Relaxed point defects in Ca2Pd3O8 (C2/m)

Each is one defect in a periodic cell, named by the atoms that it adds and removes. Nearby atoms may have rearranged, and its site needn't be the most stable one. Unless it was free, the lattice is the bulk crystal's, which may come from another functional.

One interstitial He atom (Ca2HeO8Pd3), relaxed in r2SCAN with the lattice free:
14
Lattice="-1.8008 0.0274 4.827 0.0037 6.205 0.0358 -5.6021 3.0991 -0.0254" pbc="T T T"
He -2.801 1.55 -0.013
Pd -5.581 7.729 0.014
O -1.225 3.135 0.296
O -1.235 6.164 0.467
Ca -3.088 3.149 1.681
O -5.115 4.484 1.902
O -5.092 7.945 1.953
Pd -0.9 0.014 2.414
O -2.307 1.386 2.885
O -2.284 4.848 2.936
Ca -4.311 6.183 3.156
O -6.164 3.168 4.371
O -6.174 6.196 4.542
Pd -1.818 1.603 4.824
